Relaxed structures from a DFT study of interstitial H at the Si core of the Lomer edge dislocation in SiC (F-43m)

They can include metastable forms and reference structures, such as a clean host or a free molecule. Learned potentials proposed many of the starting structures, and made any amorphous part.

The defect in the dipole's cell (C280HSi280, charge -1), relaxed in r2SCAN:
561
Lattice="15.3561 -15.482 -1.5404 15.3562 15.482 1.5401 0 0 12.3218" pbc="T T T"
Si 15.305 -13.82 0
C 13.908 -12.651 0
C 16.957 -12.723 0
Si 15.74 -9.395 -0.001
Si 18.816 -9.436 -0.004
Si 12.732 -9.317 0
Si 9.724 -9.205 0
C 14.271 -8.264 -0.001
C 17.306 -8.303 -0.002
C 20.417 -8.343 -0.006
C 8.184 -8.191 0
C 11.265 -8.205 0
Si 6.65 -5.153 0.001
Si 9.726 -5.156 0
Si 12.739 -5.073 -0.002
Si 15.74 -4.995 -0.003
Si 18.823 -4.951 -0.002
Si 21.965 -4.884 -0.001
Si 25.116 -4.885 0
C 8.188 -4.168 0.001
C 11.2 -4.061 -0.002
C 5.181 -4.047 0.003
C 14.178 -3.921 -0.006
C 17.223 -3.868 -0.002
C 20.343 -3.795 -0.001
C 26.744 -3.793 0
C 23.542 -3.696 0
Si 7.044 -1.026 0.002
Si 9.346 -1.035 0.002
Si 4.175 -0.671 0
Si 12.215 -0.686 -0.002
Si 1.12 -0.582 0
Si 15.261 -0.59 0.002
Si 18.359 -0.52 0
Si 28.728 -0.516 0
Si 21.55 -0.367 0
Si 25.533 -0.367 0
C 15.055 -14.907 1.54
Si 14.062 -11.563 1.541
Si 17.102 -11.628 1.54
C 15.649 -10.486 1.54
C 18.732 -10.549 1.537
C 12.668 -10.372 1.54
Si 8.185 -7.179 1.54
Si 11.27 -7.184 1.54
Si 14.286 -7.196 1.54
Si 17.322 -7.193 1.539
Si 20.426 -7.198 1.538
Si 23.536 -7.209 1.54
C 6.64 -6.17 1.541
C 9.732 -6.172 1.54
C 12.777 -6.119 1.539
C 15.789 -6.087 1.539
C 18.864 -6.075 1.539
C 21.985 -6.038 1.54
Si 8.193 -3.164 1.543
Si 5.257 -3.002 1.544
Si 11.138 -3.02 1.538
Si 14.067 -2.843 1.532
Si 17.108 -2.769 1.538
Si 20.259 -2.671 1.539
Si 26.827 -2.669 1.54
Si 23.54 -2.54 1.54
C 6.78 -2.029 1.55
C 9.615 -2.047 1.541
C 3.926 -1.754 1.54
C 12.481 -1.788 1.526
C 15.487 -1.686 1.537
C 18.57 -1.619 1.54
C 28.524 -1.613 1.54
C 21.775 -1.483 1.54
C 25.313 -1.481 1.54
Si 6.22 1.443 1.543
Si 10.17 1.424 1.539
Si 3.035 1.6 1.541
Si 13.354 1.578 1.54
Si 16.424 1.65 1.542
Si 19.439 1.754 1.541
Si 27.643 1.758 1.54
Si 22.251 2.083 1.541
Si 24.829 2.085 1.54
C 4.762 2.661 1.541
C 11.604 2.654 1.544
C 14.77 2.756 1.54
C 17.817 2.828 1.54
C 20.699 3.048 1.54
C 26.382 3.049 1.54
C 23.54 3.322 1.54
Si 9.74 5.932 1.543
Si 6.599 5.961 1.533
Si 12.902 6.037 1.54
Si 15.982 6.083 1.541
Si 18.992 6.164 1.54
Si 21.999 6.277 1.54
C 8.178 7.108 1.54
C 11.291 7.121 1.542
C 14.416 7.178 1.539
C 17.453 7.22 1.54
C 20.459 7.279 1.54
Si 18.998 10.418 1.541
Si 12.906 10.529 1.54
Si 15.997 10.494 1.54
C 14.513 11.621 1.54
C 17.565 11.579 1.54
C 8.16 2.414 1.554
C 10.586 0.309 3.023
Si 15.293 -13.819 3.08
C 13.899 -12.651 3.081
C 16.929 -12.722 3.08
Si 15.738 -9.394 3.08
Si 18.812 -9.435 3.081
Si 12.731 -9.316 3.081
Si 9.724 -9.205 3.081
C 14.269 -8.263 3.081
C 17.303 -8.302 3.08
C 20.414 -8.343 3.08
C 8.184 -8.191 3.081
C 11.265 -8.205 3.081
Si 6.651 -5.154 3.081
Si 9.728 -5.156 3.08
Si 12.741 -5.072 3.08
Si 15.741 -4.994 3.079
Si 18.823 -4.95 3.08
Si 21.964 -4.883 3.08
Si 25.116 -4.885 3.08
C 8.19 -4.168 3.082
C 11.203 -4.06 3.079
C 5.181 -4.048 3.082
C 14.18 -3.919 3.078
C 17.225 -3.868 3.08
C 20.344 -3.795 3.08
C 26.744 -3.793 3.08
C 23.542 -3.696 3.08
Si 7.045 -1.006 3.09
Si 9.361 -1.037 3.081
Si 4.166 -0.671 3.08
Si 12.275 -0.718 3.064
Si 1.115 -0.582 3.08
Si 15.285 -0.596 3.074
Si 18.368 -0.521 3.081
Si 28.725 -0.517 3.08
Si 21.552 -0.367 3.08
Si 25.533 -0.366 3.08
C 5.87 0.389 3.085
C 2.78 0.516 3.081
C 13.642 0.486 3.065
C 16.695 0.564 3.08
C 19.773 0.669 3.08
C 27.32 0.672 3.08
C 22.726 1.068 3.081
C 24.361 1.068 3.081
Si 8.093 3.621 3.059
Si 4.864 3.775 3.078
Si 11.472 3.766 3.077
Si 14.611 3.846 3.081
Si 17.659 3.916 3.082
Si 20.607 4.1 3.081
Si 26.471 4.101 3.08
Si 23.539 4.287 3.081
C 6.545 4.818 3.069
C 9.751 4.762 3.089
C 12.972 4.924 3.077
C 16.068 4.993 3.081
C 19.054 5.11 3.08
C 22.011 5.271 3.08
C 25.068 5.271 3.08
Si 11.289 8.273 3.081
Si 14.403 8.288 3.081
Si 17.443 8.289 3.081
Si 20.458 8.3 3.081
C 9.738 9.443 3.08
C 12.859 9.404 3.081
C 15.941 9.401 3.08
C 18.954 9.37 3.081
Si 14.63 12.722 3.08
Si 17.688 12.663 3.08
C 16.262 13.812 3.08
C 15.055 -14.907 4.621
Si 14.062 -11.562 4.621
Si 17.102 -11.628 4.621
C 15.649 -10.486 4.622
C 18.731 -10.549 4.624
C 12.668 -10.372 4.621
Si 8.186 -7.179 4.621
Si 11.271 -7.183 4.621
Si 14.286 -7.195 4.621
Si 17.322 -7.192 4.622
Si 20.426 -7.198 4.623
Si 23.536 -7.209 4.621
C 6.64 -6.17 4.621
C 9.733 -6.172 4.621
C 12.778 -6.119 4.621
C 15.789 -6.086 4.621
C 18.864 -6.075 4.622
C 21.985 -6.038 4.621
Si 8.195 -3.163 4.621
Si 5.256 -3.003 4.621
Si 11.145 -3.022 4.621
Si 14.069 -2.843 4.621
Si 17.111 -2.769 4.621
Si 20.26 -2.672 4.621
Si 26.826 -2.669 4.621
Si 23.54 -2.54 4.621
C 6.781 -2.031 4.621
C 9.622 -2.046 4.621
C 3.926 -1.754 4.621
C 12.483 -1.783 4.621
C 15.489 -1.685 4.621
C 18.573 -1.62 4.621
C 28.523 -1.613 4.621
C 21.776 -1.484 4.621
C 25.313 -1.481 4.621
Si 10.782 1.156 4.621
Si 6.098 1.484 4.62
Si 13.413 1.545 4.62
Si 3.001 1.607 4.621
Si 16.448 1.644 4.621
H 8.579 1.761 4.621
Si 19.445 1.753 4.621
Si 27.639 1.758 4.621
Si 22.253 2.084 4.621
Si 24.828 2.085 4.621
C 7.787 2.543 4.62
C 4.673 2.674 4.621
C 11.725 2.695 4.62
C 14.8 2.748 4.621
C 17.83 2.829 4.62
C 20.703 3.048 4.621
C 26.379 3.05 4.621
C 23.541 3.322 4.621
Si 9.738 5.934 4.62
Si 6.594 5.963 4.621
Si 12.897 6.034 4.621
Si 15.982 6.083 4.621
Si 18.991 6.164 4.621
Si 21.999 6.277 4.621
C 8.175 7.109 4.621
C 11.289 7.121 4.621
C 14.414 7.176 4.621
C 17.453 7.22 4.621
C 20.459 7.278 4.621
Si 18.998 10.417 4.621
Si 12.905 10.529 4.621
Si 15.997 10.494 4.621
C 14.512 11.621 4.621
C 17.565 11.579 4.621
Si 15.305 -13.82 6.161
C 13.908 -12.651 6.161
C 16.957 -12.723 6.161
Si 15.74 -9.394 6.162
Si 18.815 -9.435 6.165
Si 12.732 -9.317 6.161
Si 9.725 -9.205 6.161
C 14.271 -8.263 6.162
C 17.305 -8.302 6.163
C 20.417 -8.343 6.167
C 8.184 -8.192 6.161
C 11.266 -8.205 6.161
Si 6.651 -5.153 6.16
Si 9.728 -5.156 6.161
Si 12.742 -5.072 6.162
Si 15.741 -4.994 6.163
Si 18.824 -4.95 6.163
Si 21.965 -4.883 6.162
Si 25.117 -4.885 6.161
C 8.19 -4.168 6.16
C 11.203 -4.06 6.162
C 5.181 -4.048 6.16
C 14.18 -3.919 6.164
C 17.225 -3.868 6.162
C 20.344 -3.795 6.162
C 26.744 -3.793 6.161
C 23.543 -3.696 6.161
Si 7.045 -1.006 6.152
Si 9.361 -1.037 6.161
Si 4.166 -0.671 6.162
Si 12.275 -0.718 6.177
Si 1.115 -0.582 6.161
Si 15.286 -0.597 6.167
Si 18.368 -0.521 6.161
Si 28.725 -0.517 6.161
Si 21.552 -0.367 6.161
Si 25.533 -0.366 6.161
C 10.586 0.309 6.218
C 5.87 0.389 6.156
C 2.78 0.516 6.161
C 13.642 0.486 6.176
C 16.695 0.565 6.162
C 19.773 0.669 6.161
C 27.32 0.672 6.161
C 22.726 1.068 6.161
C 24.361 1.068 6.161
Si 8.093 3.621 6.182
Si 4.863 3.775 6.164
Si 11.472 3.766 6.163
Si 14.612 3.845 6.161
Si 17.659 3.916 6.16
Si 20.607 4.1 6.161
Si 26.472 4.101 6.161
Si 23.539 4.287 6.161
C 6.545 4.818 6.173
C 9.75 4.762 6.152
C 12.972 4.924 6.164
C 16.068 4.993 6.16
C 19.054 5.11 6.161
C 22.011 5.271 6.161
C 25.068 5.271 6.161
Si 11.289 8.273 6.16
Si 14.403 8.288 6.161
Si 17.443 8.289 6.161
Si 20.458 8.3 6.161
C 9.738 9.443 6.161
C 12.859 9.404 6.161
C 15.941 9.401 6.161
C 18.954 9.37 6.161
Si 14.63 12.722 6.161
Si 17.688 12.663 6.161
C 16.261 13.812 6.161
C 15.061 -14.906 7.701
Si 14.068 -11.563 7.701
Si 17.116 -11.63 7.701
C 18.751 -10.559 7.702
C 15.658 -10.489 7.701
C 12.672 -10.373 7.701
Si 8.186 -7.179 7.701
Si 11.271 -7.184 7.702
Si 14.287 -7.196 7.702
Si 17.324 -7.193 7.703
Si 20.428 -7.199 7.705
Si 23.539 -7.21 7.702
C 6.64 -6.17 7.701
C 9.732 -6.172 7.701
C 12.778 -6.119 7.702
C 15.79 -6.087 7.703
C 18.866 -6.075 7.704
C 21.987 -6.038 7.702
Si 8.193 -3.164 7.699
Si 5.257 -3.002 7.698
Si 11.138 -3.02 7.703
Si 14.067 -2.843 7.71
Si 17.108 -2.768 7.704
Si 20.259 -2.671 7.702
Si 26.827 -2.669 7.701
Si 23.54 -2.54 7.701
C 6.78 -2.029 7.692
C 9.615 -2.047 7.701
C 3.927 -1.753 7.701
C 12.482 -1.788 7.715
C 15.487 -1.686 7.705
C 18.571 -1.618 7.702
C 28.524 -1.613 7.701
C 21.776 -1.483 7.702
C 25.314 -1.481 7.701
Si 6.22 1.443 7.699
Si 10.17 1.424 7.702
Si 3.035 1.6 7.701
Si 13.354 1.578 7.701
Si 16.424 1.651 7.7
Si 19.439 1.753 7.701
Si 27.643 1.758 7.701
Si 22.251 2.083 7.701
Si 24.829 2.085 7.701
C 8.16 2.414 7.688
C 4.762 2.661 7.701
C 11.604 2.654 7.696
C 14.77 2.756 7.701
C 17.817 2.828 7.701
C 20.699 3.048 7.701
C 26.382 3.049 7.701
C 23.54 3.322 7.701
Si 9.74 5.932 7.699
Si 6.599 5.962 7.709
Si 12.902 6.037 7.702
Si 15.981 6.083 7.701
Si 18.992 6.164 7.701
Si 21.999 6.277 7.701
C 8.178 7.108 7.701
C 11.291 7.121 7.699
C 14.416 7.178 7.702
C 17.453 7.22 7.701
C 20.459 7.279 7.701
Si 18.998 10.417 7.701
Si 12.906 10.529 7.701
Si 15.997 10.494 7.701
C 14.512 11.621 7.701
C 17.565 11.579 7.701
Si 15.308 -13.819 9.241
C 13.911 -12.652 9.241
C 16.962 -12.724 9.241
Si 15.744 -9.396 9.241
Si 18.824 -9.441 9.241
Si 12.734 -9.317 9.242
Si 9.725 -9.205 9.241
C 20.427 -8.353 9.241
C 14.273 -8.265 9.241
C 17.311 -8.307 9.241
C 8.184 -8.192 9.241
C 11.266 -8.206 9.241
Si 6.65 -5.153 9.241
Si 9.726 -5.156 9.241
Si 12.739 -5.073 9.243
Si 15.74 -4.995 9.244
Si 18.823 -4.949 9.243
Si 21.965 -4.883 9.242
Si 25.117 -4.884 9.241
C 8.188 -4.167 9.24
C 11.2 -4.061 9.243
C 5.181 -4.048 9.239
C 14.178 -3.921 9.247
C 17.223 -3.867 9.243
C 20.343 -3.795 9.242
C 26.745 -3.793 9.241
C 23.543 -3.695 9.241
Si 7.044 -1.026 9.24
Si 9.345 -1.035 9.24
Si 4.175 -0.671 9.241
Si 12.215 -0.686 9.243
Si 1.12 -0.582 9.242
Si 15.261 -0.59 9.24
Si 18.36 -0.52 9.242
Si 28.728 -0.516 9.241
Si 21.55 -0.367 9.241
Si 25.533 -0.367 9.241
C 5.892 0.383 9.241
C 10.495 0.372 9.244
C 2.792 0.517 9.242
C 13.591 0.506 9.242
C 16.674 0.57 9.242
C 19.765 0.67 9.241
C 27.323 0.673 9.241
C 22.723 1.068 9.242
C 24.36 1.068 9.242
Si 8.179 3.579 9.239
Si 4.898 3.766 9.242
Si 11.468 3.761 9.241
Si 14.608 3.849 9.24
Si 17.656 3.917 9.241
Si 20.606 4.099 9.241
Si 26.474 4.101 9.241
Si 23.54 4.287 9.241
C 6.586 4.786 9.241
C 9.774 4.776 9.241
C 12.971 4.92 9.241
C 16.067 4.993 9.242
C 19.052 5.109 9.241
C 22.011 5.271 9.242
C 25.07 5.271 9.241
Si 11.29 8.273 9.241
Si 14.404 8.288 9.241
Si 17.444 8.289 9.241
Si 20.458 8.3 9.241
C 9.74 9.443 9.242
C 12.86 9.404 9.241
C 15.942 9.401 9.242
C 18.954 9.37 9.241
Si 14.63 12.722 9.242
Si 17.688 12.663 9.242
C 16.262 13.812 9.242
C 15.061 -14.906 10.781
Si 14.068 -11.563 10.782
Si 17.116 -11.63 10.781
C 18.752 -10.559 10.781
C 15.658 -10.489 10.781
C 12.672 -10.373 10.782
Si 8.185 -7.179 10.782
Si 11.27 -7.184 10.782
Si 14.287 -7.197 10.781
Si 17.325 -7.194 10.78
Si 20.429 -7.2 10.779
Si 23.539 -7.21 10.781
C 6.64 -6.169 10.782
C 9.731 -6.172 10.782
C 12.777 -6.121 10.781
C 15.791 -6.09 10.781
C 18.867 -6.077 10.78
C 21.987 -6.038 10.781
Si 8.19 -3.165 10.782
Si 5.254 -3.006 10.782
Si 11.132 -3.017 10.782
Si 14.052 -2.832 10.782
Si 17.103 -2.765 10.782
Si 20.257 -2.67 10.782
Si 26.827 -2.669 10.782
Si 23.539 -2.54 10.782
C 6.774 -2.037 10.782
C 9.61 -2.045 10.782
C 3.928 -1.753 10.782
C 12.457 -1.767 10.782
C 15.474 -1.678 10.782
C 18.565 -1.617 10.782
C 28.524 -1.612 10.782
C 21.773 -1.483 10.782
C 25.314 -1.481 10.782
Si 6.232 1.442 10.782
Si 10.159 1.427 10.782
Si 3.043 1.601 10.782
Si 13.333 1.588 10.782
Si 16.421 1.654 10.782
Si 19.437 1.754 10.782
Si 27.644 1.758 10.782
Si 22.251 2.084 10.782
Si 24.829 2.085 10.782
C 8.174 2.411 10.781
C 4.771 2.657 10.782
C 11.602 2.655 10.781
C 14.764 2.755 10.782
C 17.815 2.829 10.782
C 20.698 3.048 10.782
C 26.382 3.049 10.782
C 23.54 3.322 10.782
Si 6.616 5.945 10.782
Si 9.749 5.938 10.782
Si 12.9 6.035 10.781
Si 15.983 6.084 10.782
Si 18.992 6.164 10.782
Si 21.999 6.277 10.782
C 8.184 7.107 10.781
C 11.295 7.125 10.781
C 14.415 7.177 10.782
C 17.454 7.221 10.782
C 20.459 7.279 10.782
Si 18.998 10.418 10.781
Si 12.905 10.529 10.782
Si 15.998 10.494 10.782
C 14.512 11.621 10.782
C 17.565 11.579 10.782
C 5.892 0.383 12.323
C 10.495 0.372 12.319
C 2.792 0.517 12.322
C 13.59 0.506 12.321
C 16.674 0.57 12.321
C 19.765 0.67 12.322
C 27.323 0.673 12.322
C 22.723 1.068 12.322
C 24.36 1.068 12.322
Si 8.18 3.579 12.325
Si 4.898 3.766 12.321
Si 11.468 3.761 12.322
Si 14.608 3.849 12.323
Si 17.656 3.917 12.322
Si 20.606 4.1 12.322
Si 26.474 4.101 12.322
Si 23.54 4.287 12.322
C 6.586 4.786 12.323
C 9.774 4.776 12.322
C 12.971 4.92 12.322
C 16.067 4.993 12.321
C 19.052 5.109 12.322
C 22.01 5.271 12.322
C 25.069 5.271 12.322
Si 11.29 8.273 12.323
Si 14.404 8.288 12.322
Si 17.444 8.29 12.322
Si 20.458 8.3 12.322
C 9.74 9.443 12.322
C 12.86 9.404 12.322
C 15.942 9.401 12.322
C 18.954 9.371 12.322
Si 14.631 12.723 12.322
Si 17.689 12.664 12.322
C 16.263 13.813 12.322
